Relaxed point defects in HfZrO4 (P-1)

Each is one defect in a periodic cell, named by the atoms that it adds and removes. Nearby atoms may have rearranged, and its site needn't be the most stable one. Unless it was free, the lattice is the bulk crystal's, which may come from another functional.

W in place of one Zr atom (Hf12O48WZr11, charge +2), loosely relaxed in r2SCAN:
72
Lattice="-6.0074 5.1989 -5.2187 -6.0429 -5.2098 -5.2148 -3.3508 0.0227 10.4947" pbc="T T T"
O -8.708 -0.824 -6.956
W -10.256 0.25 -6.718
Hf -7.365 -2.416 -6.274
O -9.133 1.607 -6.087
O -10.858 -1.142 -5.442
O -6.288 -3.908 -5.063
O -11.326 1.242 -5.137
O -6.267 1.277 -5.117
O -8.119 3.43 -4.458
O -8.117 -1.725 -4.419
Hf -9.805 -2.833 -4.101
Hf -9.844 2.41 -4.076
Zr -12.069 -0.205 -3.656
Zr -6.927 -0.208 -3.697
O -8.658 0.892 -3.424
O -10.48 -1.352 -2.741
O -5.366 -1.383 -2.709
O -5.247 3.922 -2.701
O -10.971 1.374 -2.475
O -5.813 1.385 -2.497
O -5.741 -3.926 -2.373
O -12.77 -0.875 -1.754
O -7.653 -0.867 -1.778
O -2.528 -0.926 -1.799
O -7.633 4.297 -1.823
Zr -9.373 0.23 -1.499
Zr -4.234 0.22 -1.509
Zr -14.489 0.233 -1.449
Hf -6.458 2.818 -1.086
Hf -6.5 -2.359 -1.039
O -8.177 -3.48 -0.75
O -3.038 1.744 -0.801
O -8.172 1.751 -0.787
O -10.031 -1.269 -0.086
O -4.906 -1.279 -0.089
O -5.347 1.324 0.135
O -10.494 1.284 0.155
O -7.224 -1.732 0.842
O -7.15 3.473 0.807
O -12.348 -1.719 0.87
Hf -8.958 -2.805 1.135
Hf -8.906 2.403 1.109
Zr -0.916 -0.255 1.509
Zr -11.156 -0.195 1.533
Zr -6.031 -0.196 1.552
O -7.766 0.889 1.84
O -2.592 0.905 1.826
O -7.765 -4.298 1.857
O -12.958 0.836 1.954
O -4.44 -1.343 2.526
O -9.69 -1.336 2.564
O -9.541 3.847 2.552
O -10.072 -3.847 2.806
O -10.097 1.358 2.769
O -4.913 1.355 2.765
O -6.766 -0.88 3.461
Zr -3.343 0.229 3.748
Zr -8.476 0.243 3.758
Hf -5.584 -2.371 4.182
Hf -10.65 2.838 4.163
Hf -5.557 2.822 4.168
O -7.279 -3.485 4.521
O -7.283 1.755 4.473
O -9.135 -1.267 5.162
O -4.007 -1.268 5.15
O -9.135 3.937 5.165
O -4.467 1.296 5.387
O -6.323 -1.747 6.092
Hf -8.051 -2.766 6.362
Hf -8.01 2.406 6.358
Zr -5.128 -0.207 6.789
O -6.863 0.882 7.075

W in place of one Zr atom (Hf12O48WZr11, charge -2), loosely relaxed in r2SCAN:
72
Lattice="-6.0074 5.1989 -5.2187 -6.0429 -5.2098 -5.2148 -3.3508 0.0227 10.4947" pbc="T T T"
O -8.609 -0.862 -6.976
W -10.449 0.207 -6.778
Hf -7.405 -2.362 -6.302
Hf -7.412 2.793 -6.284
O -9.097 1.744 -6.028
O -10.799 -1.333 -5.231
O -6.263 -3.927 -5.147
O -11.43 1.315 -5.064
O -6.251 1.268 -5.099
O -8.073 -1.779 -4.372
O -8.098 3.454 -4.42
Hf -9.781 2.348 -4.155
Hf -9.83 -2.818 -4.096
Zr -12.004 -0.21 -3.69
Zr -6.909 -0.231 -3.678
Zr -6.819 4.983 -3.643
O -8.625 0.862 -3.379
O -10.442 -1.358 -2.652
O -5.3 -1.342 -2.72
O -5.223 3.763 -2.675
O -6.019 -3.783 -2.571
O -5.819 1.34 -2.477
O -10.929 1.342 -2.446
O -12.781 -0.89 -1.778
O -7.615 -0.878 -1.756
O -2.495 -0.853 -1.806
O -7.684 4.273 -1.832
Zr -14.514 0.229 -1.472
Zr -9.329 0.237 -1.451
Zr -4.241 0.229 -1.5
Hf -6.429 -2.421 -1.067
Hf -6.362 2.92 -1.045
O -8.193 -3.473 -0.763
O -3.042 1.733 -0.798
O -8.144 1.755 -0.755
O -10.038 -1.257 -0.051
O -4.896 -1.268 -0.099
O -5.364 1.273 0.141
O -10.498 1.296 0.179
O -12.373 -1.708 0.84
O -7.247 -1.704 0.831
O -7.203 3.524 0.813
Hf -8.947 -2.805 1.12
Hf -8.909 2.408 1.109
Zr -6.022 -0.227 1.534
Zr -11.22 -0.19 1.626
O -7.753 -4.288 1.849
O -2.645 0.832 1.786
O -7.746 0.911 1.85
O -12.985 0.878 1.904
O -4.474 -1.368 2.504
O -9.551 3.875 2.518
O -9.617 -1.327 2.55
O -10.082 -3.819 2.764
O -10.066 1.382 2.778
O -4.945 1.369 2.758
O -6.774 -0.891 3.456
Zr -3.329 0.224 3.691
Zr -8.485 0.251 3.751
Hf -5.574 -2.382 4.166
Hf -5.554 2.846 4.18
O -7.268 -3.484 4.485
O -7.265 1.732 4.468
O -4.015 -1.266 5.125
O -9.133 -1.256 5.157
O -9.102 3.939 5.161
O -4.473 1.298 5.374
O -6.332 -1.723 6.066
Hf -8.074 -2.795 6.355
Hf -8.044 2.399 6.361
Zr -5.136 -0.203 6.775
O -6.856 0.899 7.066

W in place of one Zr atom (Hf12O48WZr11, charge -1, atomic moments summing to 1 μB), loosely relaxed in r2SCAN:
72
Lattice="-6.0074 5.1989 -5.2187 -6.0429 -5.2098 -5.2148 -3.3508 0.0227 10.4947" pbc="T T T"
O -8.568 -0.849 -6.972
W -10.339 0.239 -6.78
Hf -7.39 -2.369 -6.304
Hf -7.381 2.794 -6.284
O -9.061 1.733 -6.015
O -10.883 -1.282 -5.295
O -6.274 -3.928 -5.131
O -11.383 1.255 -5.112
O -6.237 1.27 -5.091
O -8.089 -1.766 -4.385
O -8.092 3.447 -4.402
Hf -9.831 -2.812 -4.113
Hf -9.789 2.362 -4.142
Zr -12.025 -0.222 -3.685
Zr -6.915 -0.228 -3.69
O -8.635 0.863 -3.387
O -10.451 -1.359 -2.68
O -5.321 -1.345 -2.719
O -5.249 3.824 -2.681
O -5.963 -3.82 -2.546
O -10.945 1.349 -2.461
O -5.815 1.359 -2.474
O -12.774 -0.883 -1.765
O -7.622 -0.88 -1.76
O -2.489 -0.856 -1.79
O -7.621 4.316 -1.784
Zr -14.509 0.227 -1.467
Zr -9.347 0.225 -1.47
Zr -4.229 0.223 -1.501
Hf -6.435 -2.41 -1.073
Hf -6.413 2.85 -1.059
O -8.186 -3.468 -0.772
O -8.16 1.747 -0.768
O -3.05 1.748 -0.806
O -10.029 -1.269 -0.061
O -4.89 -1.28 -0.099
O -5.362 1.277 0.141
O -10.495 1.282 0.169
O -7.216 -1.736 0.838
O -7.199 3.484 0.827
O -12.359 -1.713 0.854
Hf -8.937 -2.813 1.119
Hf -8.915 2.399 1.12
Zr -6.019 -0.227 1.544
Zr -11.177 -0.203 1.607
Zr -0.844 -0.215 1.551
O -7.756 -4.307 1.841
O -7.75 0.889 1.841
O -2.648 0.851 1.792
O -12.955 0.867 1.904
O -4.448 -1.361 2.514
O -9.595 -1.335 2.546
O -9.55 3.865 2.529
O -10.075 -3.823 2.767
O -10.061 1.376 2.776
O -4.938 1.367 2.76
O -6.757 -0.883 3.467
Zr -3.335 0.229 3.71
Zr -8.477 0.245 3.759
Hf -5.575 -2.386 4.175
Hf -5.556 2.837 4.178
O -7.277 -3.481 4.49
O -7.269 1.745 4.469
O -4.008 -1.271 5.131
O -9.127 -1.263 5.163
O -9.108 3.941 5.168
O -4.466 1.29 5.371
O -6.323 -1.741 6.084
Hf -8.073 -2.799 6.367
Hf -8.032 2.411 6.37
Zr -5.132 -0.208 6.779
O -6.861 0.889 7.065

W in place of one Zr atom (Hf24O96WZr23, atomic moments summing to 1.9 μB), relaxed in r2SCAN:
144
Lattice="4.2067 -10.422 -5.2536 -4.2777 -10.3953 5.2615 -6.9166 -0.0148 -10.4539" pbc="T T T"
Zr -3.602 -10.652 -14.176
O -2.517 -9.09 -12.971
O -4.334 -11.309 -12.27
O -4.308 -6.098 -12.261
W -0.955 -10.208 -12.029
Hf -3.142 -12.795 -11.554
Hf -3.135 -7.617 -11.563
O -4.869 -13.888 -11.262
O -4.863 -8.685 -11.27
O -6.735 -16.904 -10.56
O -6.721 -11.701 -10.566
O -1.557 -11.692 -10.593
O -6.701 -6.496 -10.568
O -6.685 -1.293 -10.558
O -2.032 -9.183 -10.418
O -3.896 -12.162 -9.658
O -3.881 -6.973 -9.655
O -3.925 -17.372 -9.645
Hf -5.651 -18.434 -9.353
Hf -5.625 -13.236 -9.368
Hf -0.473 -8.058 -9.41
Hf -5.609 -8.035 -9.367
Hf -5.587 -2.822 -9.364
Zr -2.702 -10.647 -8.956
Zr -7.867 -15.841 -8.921
Zr -2.73 -15.846 -8.942
Zr -7.847 -10.641 -8.923
Zr -7.828 -5.436 -8.927
Zr -2.693 -5.447 -8.947
O -4.462 -14.749 -8.657
O -4.438 -9.548 -8.666
O 0.697 -9.549 -8.67
O -4.424 -4.342 -8.663
O -1.13 -11.78 -7.968
O -6.244 -6.567 -7.952
O -1.112 -6.579 -7.977
O -6.284 -16.983 -7.947
O -6.26 -11.774 -7.95
O -6.19 -1.338 -7.927
O -1.624 -9.068 -7.758
O -6.767 -14.264 -7.711
O -1.637 -14.269 -7.73
O -6.744 -9.06 -7.711
O -6.727 -3.837 -7.719
O -3.454 -16.492 -7.022
O -8.569 -11.292 -7.005
O -3.433 -11.297 -7.029
O 1.699 -11.297 -7.039
O -8.55 -6.091 -7.003
O -3.418 -6.091 -7.028
Zr -0.032 -10.197 -6.761
Zr -5.183 -15.397 -6.735
Zr -5.161 -10.197 -6.74
Zr -5.148 -4.988 -6.742
Hf -2.308 -18.028 -6.319
Hf -7.398 -12.799 -6.295
Hf -2.27 -12.807 -6.315
Hf -7.38 -7.601 -6.294
Hf -2.249 -7.603 -6.327
O -4.014 -19.106 -6.032
O -9.116 -13.875 -6
O -3.992 -13.878 -6.024
O -9.087 -8.695 -5.976
O -3.973 -8.676 -6.032
O 1.163 -8.677 -6.05
O -3.95 -3.482 -6.026
O -0.682 -6.491 -5.354
O -5.851 -16.902 -5.332
O -0.721 -16.903 -5.346
O -5.832 -11.69 -5.324
O -0.7 -11.697 -5.347
O -5.815 -6.486 -5.332
O -6.311 -14.339 -5.094
O -1.178 -14.343 -5.113
O -6.299 -9.137 -5.088
O -1.161 -9.137 -5.126
O -6.272 -3.922 -5.099
O -1.145 -3.929 -5.122
O -3.045 -17.366 -4.422
O -3.027 -12.151 -4.413
O 2.117 -12.161 -4.434
O -8.155 -12.133 -4.393
O -3.002 -6.95 -4.423
O 2.133 -6.95 -4.438
O -2.973 -1.756 -4.41
Hf 0.411 -8.024 -4.153
Hf -4.748 -13.224 -4.125
Hf 0.395 -13.231 -4.147
Hf -4.721 -8.022 -4.13
Hf -4.703 -2.813 -4.13
Zr -1.845 -15.843 -3.707
Zr -6.961 -10.624 -3.669
Zr -1.826 -10.635 -3.71
Zr -1.809 -5.429 -3.711
O -3.577 -14.74 -3.425
O 1.566 -14.744 -3.438
O -3.557 -9.536 -3.422
O 1.582 -9.537 -3.446
O -3.54 -4.335 -3.424
O -8.702 -9.521 -3.321
O -0.257 -16.97 -2.73
O -5.412 -11.756 -2.703
O -0.242 -11.768 -2.733
O -5.358 -6.564 -2.716
O -0.221 -6.563 -2.736
O -0.757 -19.462 -2.489
O -5.879 -14.251 -2.474
O -0.742 -14.26 -2.494
O -5.86 -9.055 -2.476
O -0.726 -9.055 -2.501
O -0.708 -3.851 -2.498
O -2.564 -16.489 -1.788
O -2.549 -11.286 -1.788
O -2.528 -6.082 -1.789
O -7.736 -11.267 -1.738
Zr -4.298 -15.387 -1.503
Zr 0.848 -15.387 -1.517
Zr -4.273 -10.181 -1.496
Zr 0.858 -10.187 -1.525
Zr -4.261 -4.984 -1.502
Zr 0.88 -4.982 -1.523
Hf -1.393 -17.998 -1.077
Hf -6.53 -12.782 -1.054
Hf -1.377 -12.797 -1.081
Hf -1.355 -7.591 -1.083
Hf -1.342 -2.39 -1.079
O -3.096 -13.873 -0.79
O -3.075 -8.667 -0.79
O -3.062 -3.465 -0.793
O -4.939 -11.681 -0.091
O -0.301 -19.531 0.129
O -0.28 -14.329 0.121
O -5.393 -9.124 0.143
O -0.266 -9.127 0.12
O -0.244 -3.923 0.12
O -2.128 -12.141 0.819
O -2.107 -6.935 0.816
Hf -3.85 -13.216 1.109
Hf -3.829 -8.009 1.109
Zr -6.064 -10.622 1.551
O -2.678 -14.726 1.819
O -2.656 -9.519 1.824
O -4.478 -11.755 2.53
Zr -3.383 -10.176 3.74

W in place of one Zr atom (Hf24O96WZr23, charge +1, atomic moments summing to 1 μB), relaxed in r2SCAN:
144
Lattice="4.2067 -10.422 -5.2536 -4.2777 -10.3953 5.2615 -6.9166 -0.0148 -10.4539" pbc="T T T"
Zr -3.613 -10.664 -14.182
O -2.435 -9.119 -12.918
O -4.332 -11.311 -12.278
O -4.312 -6.096 -12.261
W -0.915 -10.173 -12.019
Hf -3.14 -12.792 -11.567
Hf -3.154 -7.604 -11.551
O -4.864 -13.883 -11.272
O -4.856 -8.692 -11.268
O -6.737 -16.909 -10.565
O -6.719 -11.703 -10.571
O -1.509 -11.652 -10.649
O -6.706 -6.5 -10.569
O -6.691 -1.295 -10.562
O -2.01 -9.187 -10.416
O -3.871 -12.166 -9.668
O -3.882 -6.974 -9.658
O -3.925 -17.383 -9.645
Hf -5.651 -18.421 -9.371
Hf -5.619 -13.236 -9.377
Hf -5.618 -8.035 -9.367
Hf -0.499 -8.038 -9.371
Hf -5.589 -2.819 -9.371
Zr -2.71 -10.645 -8.954
Zr -7.874 -15.84 -8.927
Zr -2.734 -15.847 -8.945
Zr -7.849 -10.643 -8.928
Zr -7.835 -5.434 -8.933
Zr -2.7 -5.439 -8.945
O -4.464 -14.757 -8.659
O -4.435 -9.547 -8.665
O 0.683 -9.542 -8.687
O -4.427 -4.339 -8.666
O -6.302 -17.002 -7.95
O -6.257 -11.778 -7.958
O -1.14 -11.782 -7.987
O -6.249 -6.565 -7.955
O -1.117 -6.58 -7.973
O -6.18 -1.311 -7.934
O -1.632 -9.061 -7.755
O -6.765 -14.27 -7.716
O -1.641 -14.278 -7.733
O -6.745 -9.059 -7.716
O -6.73 -3.824 -7.728
O -3.474 -16.534 -7.031
O -8.568 -11.294 -7.007
O -3.437 -11.298 -7.036
O 1.691 -11.299 -7.047
O -8.552 -6.09 -7.006
O -3.426 -6.088 -7.028
Zr -0.038 -10.2 -6.765
Zr -5.189 -15.403 -6.738
Zr -5.166 -10.199 -6.744
Zr -5.156 -4.987 -6.748
Hf -2.275 -18.012 -6.333
Hf -7.4 -12.805 -6.305
Hf -2.277 -12.814 -6.32
Hf -7.383 -7.599 -6.302
Hf -2.261 -7.601 -6.319
O -4.075 -19.155 -6.067
O 1.157 -8.684 -6.053
O -9.121 -13.873 -6.003
O -3.996 -13.891 -6.026
O -9.088 -8.697 -5.977
O -3.982 -8.676 -6.03
O -3.949 -3.487 -6.025
O -0.734 -16.911 -5.358
O -0.71 -11.699 -5.357
O -0.689 -6.489 -5.351
O -5.851 -16.91 -5.329
O -5.835 -11.692 -5.326
O -5.822 -6.483 -5.331
O -6.315 -14.342 -5.098
O -1.183 -14.347 -5.116
O -6.309 -9.145 -5.09
O -1.166 -9.138 -5.126
O -6.273 -3.91 -5.102
O -1.155 -3.922 -5.127
O -3.062 -17.386 -4.452
O -3.037 -12.156 -4.418
O 2.113 -12.155 -4.439
O -8.152 -12.134 -4.395
O -3.011 -6.952 -4.42
O 2.128 -6.947 -4.445
O -2.98 -1.75 -4.419
Hf 0.407 -8.024 -4.154
Hf -4.752 -13.231 -4.127
Hf 0.386 -13.231 -4.149
Hf -4.728 -8.026 -4.132
Hf -4.698 -2.821 -4.133
Zr -1.857 -15.85 -3.713
Zr -6.958 -10.63 -3.695
Zr -1.835 -10.637 -3.715
Zr -1.81 -5.431 -3.71
O -3.586 -14.75 -3.429
O 1.56 -14.741 -3.443
O -3.576 -9.545 -3.423
O 1.594 -9.524 -3.438
O -3.541 -4.331 -3.422
O -8.723 -9.551 -3.318
O -0.266 -16.972 -2.736
O -5.452 -11.756 -2.698
O -0.248 -11.765 -2.738
O -5.363 -6.573 -2.707
O -0.225 -6.564 -2.736
O -0.759 -19.469 -2.486
O -5.884 -14.253 -2.472
O -0.751 -14.265 -2.501
O -5.89 -9.062 -2.472
O -0.729 -9.059 -2.504
O -0.712 -3.851 -2.503
O -2.575 -16.5 -1.799
O -2.559 -11.29 -1.793
O -2.532 -6.081 -1.791
O -7.821 -11.286 -1.742
Zr -4.298 -15.388 -1.5
Zr 0.845 -15.386 -1.524
Zr -4.279 -10.183 -1.497
Zr 0.854 -10.188 -1.528
Zr -4.256 -4.979 -1.501
Zr 0.871 -4.982 -1.523
Hf -1.401 -18.003 -1.08
Hf -1.379 -12.8 -1.085
Hf -1.362 -7.594 -1.085
Hf -1.345 -2.392 -1.087
Hf -6.532 -12.799 -1.045
O -3.101 -13.875 -0.792
O -3.087 -8.667 -0.792
O -3.068 -3.461 -0.795
O -4.95 -11.68 -0.095
O -0.301 -19.528 0.147
O -0.277 -14.33 0.116
O -5.418 -9.12 0.136
O -0.268 -9.128 0.116
O -0.249 -3.921 0.114
O -2.13 -12.141 0.813
O -2.114 -6.938 0.815
Hf -3.851 -13.214 1.107
Hf -3.832 -8.014 1.11
Zr -6.07 -10.62 1.553
O -2.683 -14.727 1.816
O -2.661 -9.522 1.823
O -4.483 -11.754 2.526
Zr -3.382 -10.181 3.742

W in place of one Zr atom (Hf12O48WZr11, charge +2), loosely relaxed in HSE06:
72
Lattice="-6.0074 5.1989 -5.2187 -6.0429 -5.2098 -5.2148 -3.3508 0.0227 10.4947" pbc="T T T"
O -8.72 -0.831 -6.968
W -10.254 0.249 -6.714
Hf -7.369 -2.417 -6.269
O -9.133 1.596 -6.08
O -10.869 -1.138 -5.453
O -6.28 -3.911 -5.058
O -11.32 1.245 -5.134
O -6.258 1.278 -5.112
O -8.124 3.438 -4.47
O -8.117 -1.72 -4.425
Hf -9.799 -2.834 -4.099
Hf -9.842 2.408 -4.077
Zr -12.067 -0.206 -3.654
Zr -6.931 -0.209 -3.693
O -8.647 0.904 -3.41
O -10.487 -1.35 -2.744
O -5.375 -1.381 -2.714
O -5.26 3.927 -2.709
O -10.96 1.372 -2.471
O -5.804 1.376 -2.493
O -5.73 -3.931 -2.364
O -12.779 -0.881 -1.767
O -7.662 -0.874 -1.788
O -2.535 -0.933 -1.808
O -7.644 4.287 -1.835
Zr -14.487 0.236 -1.456
Zr -9.37 0.233 -1.505
Zr -4.229 0.222 -1.517
Hf -6.455 2.818 -1.092
Hf -6.5 -2.355 -1.04
O -8.166 1.744 -0.773
O -3.03 1.729 -0.785
O -8.173 -3.487 -0.738
O -10.04 -1.267 -0.089
O -4.913 -1.272 -0.091
O -5.339 1.321 0.141
O -10.489 1.28 0.161
O -7.231 -1.719 0.828
O -7.155 3.481 0.793
O -12.351 -1.709 0.855
Hf -8.956 -2.806 1.136
Hf -8.908 2.402 1.11
Zr -0.916 -0.261 1.513
Zr -11.16 -0.196 1.544
Zr -6.033 -0.196 1.561
O -2.58 0.911 1.835
O -7.755 -4.29 1.866
O -7.757 0.899 1.853
O -12.955 0.842 1.965
O -4.449 -1.341 2.521
O -9.55 3.852 2.547
O -9.701 -1.338 2.562
O -10.064 -3.849 2.808
O -10.087 1.355 2.773
O -4.903 1.352 2.771
O -6.776 -0.887 3.452
Zr -3.338 0.23 3.74
Zr -8.479 0.243 3.755
Hf -5.587 -2.372 4.181
Hf -10.652 2.838 4.16
Hf -5.561 2.824 4.166
O -7.276 -3.493 4.529
O -7.279 1.746 4.486
O -4.016 -1.263 5.145
O -9.14 -1.267 5.159
O -9.143 3.939 5.155
O -4.46 1.293 5.391
O -6.329 -1.735 6.077
Hf -8.049 -2.766 6.36
Hf -8.008 2.41 6.364
Zr -5.132 -0.21 6.798
O -6.854 0.891 7.083

W in place of one Zr atom (Hf12O48WZr11, charge +1, atomic moments summing to 1 μB), loosely relaxed in HSE06:
72
Lattice="-6.0074 5.1989 -5.2187 -6.0429 -5.2098 -5.2148 -3.3508 0.0227 10.4947" pbc="T T T"
O -8.681 -0.9 -6.991
W -10.249 0.256 -6.742
Hf -7.383 -2.404 -6.286
Hf -7.327 2.806 -6.321
O -9.124 1.647 -6.037
O -10.852 -1.226 -5.388
O -6.267 -3.923 -5.075
O -11.335 1.235 -5.136
O -6.252 1.272 -5.103
O -8.108 -1.732 -4.417
O -8.114 3.447 -4.449
Hf -9.816 -2.821 -4.112
Hf -9.827 2.389 -4.097
Zr -12.046 -0.22 -3.671
Zr -6.925 -0.218 -3.692
O -8.637 0.895 -3.396
O -10.478 -1.352 -2.718
O -5.364 -1.372 -2.72
O -5.28 3.904 -2.707
O -10.948 1.362 -2.469
O -5.797 1.375 -2.485
O -5.762 -3.903 -2.423
O -12.78 -0.892 -1.776
O -7.65 -0.883 -1.785
O -2.531 -0.93 -1.816
O -7.64 4.295 -1.82
Zr -14.487 0.226 -1.463
Zr -9.356 0.231 -1.489
Zr -4.23 0.218 -1.509
Hf -6.484 -2.38 -1.051
Hf -6.433 2.838 -1.077
O -8.158 1.738 -0.766
O -3.018 1.696 -0.772
O -8.178 -3.484 -0.747
O -10.038 -1.269 -0.081
O -4.911 -1.281 -0.097
O -5.344 1.299 0.14
O -10.486 1.278 0.167
O -12.358 -1.704 0.845
O -7.224 -1.729 0.826
O -7.169 3.486 0.802
Hf -8.945 -2.814 1.13
Hf -8.904 2.398 1.109
Zr -6.029 -0.209 1.549
Zr -0.905 -0.239 1.521
Zr -11.16 -0.21 1.563
O -2.59 0.905 1.837
O -7.748 -4.299 1.859
O -7.751 0.895 1.853
O -12.921 0.872 1.954
O -4.452 -1.344 2.516
O -9.559 3.85 2.54
O -9.663 -1.34 2.553
O -10.06 -3.849 2.798
O -10.07 1.352 2.78
O -4.911 1.354 2.764
O -6.772 -0.893 3.447
Zr -3.337 0.23 3.732
Zr -8.471 0.238 3.757
Hf -5.583 -2.377 4.179
Hf -5.558 2.827 4.169
O -7.272 -3.498 4.519
O -7.273 1.738 4.484
O -4.015 -1.269 5.139
O -9.145 -1.269 5.154
O -9.141 3.934 5.155
O -4.459 1.289 5.386
O -6.332 -1.726 6.066
Hf -8.052 -2.781 6.359
Hf -8.016 2.408 6.361
Zr -5.133 -0.213 6.789
O -6.848 0.9 7.089

W in place of one Zr atom (Hf12O48WZr11, atomic moments summing to 1.9 μB), loosely relaxed in HSE06:
72
Lattice="-6.0074 5.1989 -5.2187 -6.0429 -5.2098 -5.2148 -3.3508 0.0227 10.4947" pbc="T T T"
O -8.599 -0.877 -6.992
W -10.294 0.215 -6.761
Hf -7.387 -2.382 -6.295
Hf -7.374 2.794 -6.3
O -9.073 1.709 -6.011
O -10.902 -1.267 -5.319
O -6.271 -3.924 -5.097
O -11.365 1.239 -5.142
O -6.241 1.273 -5.094
O -8.104 -1.743 -4.401
O -8.105 3.461 -4.418
Hf -9.832 -2.808 -4.114
Hf -9.808 2.368 -4.139
Zr -12.044 -0.22 -3.674
Zr -6.926 -0.22 -3.69
O -8.634 0.886 -3.382
O -10.475 -1.35 -2.695
O -5.349 -1.354 -2.722
O -5.293 3.882 -2.699
O -5.845 -3.864 -2.478
O -10.948 1.354 -2.472
O -5.808 1.375 -2.479
O -12.788 -0.889 -1.773
O -7.645 -0.881 -1.779
O -2.516 -0.88 -1.804
O -7.638 4.31 -1.803
Zr -14.504 0.227 -1.468
Zr -9.357 0.232 -1.482
Zr -4.234 0.228 -1.507
Hf -6.471 -2.394 -1.067
Hf -6.438 2.843 -1.061
O -8.195 -3.472 -0.762
O -8.165 1.739 -0.759
O -3.039 1.727 -0.783
O -10.04 -1.265 -0.072
O -4.913 -1.278 -0.106
O -5.354 1.284 0.144
O -10.493 1.285 0.167
O -12.364 -1.699 0.847
O -7.223 -1.732 0.826
O -7.199 3.49 0.817
Hf -8.944 -2.809 1.123
Hf -8.916 2.398 1.12
Zr -6.028 -0.221 1.547
Zr -0.896 -0.212 1.529
Zr -11.172 -0.2 1.589
O -2.618 0.887 1.818
O -7.756 -4.301 1.851
O -12.902 0.911 1.943
O -7.747 0.895 1.852
O -4.457 -1.35 2.509
O -9.627 -1.333 2.544
O -9.568 3.862 2.533
O -10.067 -3.833 2.785
O -10.053 1.364 2.782
O -4.922 1.362 2.764
O -6.769 -0.888 3.451
Zr -3.343 0.229 3.722
Zr -8.471 0.244 3.758
Hf -5.583 -2.379 4.173
Hf -5.561 2.836 4.176
O -7.281 -3.49 4.506
O -7.272 1.743 4.484
O -4.02 -1.267 5.133
O -9.146 -1.261 5.156
O -9.138 3.944 5.166
O -4.466 1.291 5.381
O -6.337 -1.716 6.063
Hf -8.057 -2.792 6.365
Hf -8.028 2.417 6.363
Zr -5.14 -0.206 6.787
O -6.857 0.907 7.083

W in place of one Zr atom (Hf12O48WZr11, charge -1, atomic moments summing to 1 μB), loosely relaxed in HSE06:
72
Lattice="-6.0074 5.1989 -5.2187 -6.0429 -5.2098 -5.2148 -3.3508 0.0227 10.4947" pbc="T T T"
O -8.563 -0.862 -6.989
W -10.339 0.24 -6.787
Hf -7.39 -2.367 -6.308
Hf -7.385 2.794 -6.282
O -9.052 1.733 -5.997
O -10.901 -1.285 -5.29
O -6.265 -3.931 -5.127
O -11.381 1.254 -5.103
O -6.23 1.267 -5.087
O -8.092 -1.756 -4.395
O -8.091 3.46 -4.406
Hf -9.829 -2.81 -4.112
Hf -9.784 2.361 -4.142
Zr -12.028 -0.224 -3.678
Zr -6.912 -0.23 -3.68
O -8.623 0.87 -3.375
O -10.46 -1.354 -2.683
O -5.324 -1.341 -2.72
O -5.276 3.824 -2.697
O -5.966 -3.822 -2.556
O -10.934 1.343 -2.456
O -5.806 1.356 -2.469
O -12.783 -0.89 -1.772
O -7.63 -0.89 -1.77
O -2.497 -0.862 -1.799
O -7.635 4.311 -1.794
Zr -14.507 0.229 -1.473
Zr -9.344 0.226 -1.472
Zr -4.228 0.223 -1.507
Hf -6.43 -2.416 -1.079
Hf -6.417 2.855 -1.062
O -8.185 -3.476 -0.762
O -8.156 1.738 -0.754
O -3.046 1.74 -0.794
O -10.037 -1.27 -0.067
O -4.896 -1.279 -0.104
O -5.354 1.278 0.144
O -10.489 1.281 0.175
O -12.36 -1.71 0.843
O -7.217 -1.729 0.822
O -7.206 3.493 0.817
Hf -8.934 -2.811 1.119
Hf -8.914 2.397 1.123
Zr -6.019 -0.23 1.548
Zr -11.179 -0.207 1.617
Zr -0.849 -0.212 1.559
O -7.749 -4.301 1.849
O -2.639 0.859 1.803
O -12.943 0.875 1.903
O -7.739 0.896 1.851
O -4.458 -1.358 2.511
O -9.597 -1.333 2.541
O -9.558 3.869 2.526
O -10.066 -3.827 2.768
O -10.047 1.372 2.783
O -4.927 1.364 2.763
O -6.763 -0.889 3.457
Zr -3.336 0.23 3.706
Zr -8.473 0.243 3.754
Hf -5.578 -2.387 4.174
Hf -5.559 2.837 4.175
O -7.277 -3.486 4.497
O -7.265 1.737 4.478
O -4.016 -1.27 5.129
O -9.137 -1.261 5.159
O -9.116 3.944 5.168
O -4.46 1.288 5.376
O -6.327 -1.728 6.071
Hf -8.069 -2.798 6.37
Hf -8.03 2.409 6.37
Zr -5.134 -0.21 6.786
O -6.851 0.9 7.077
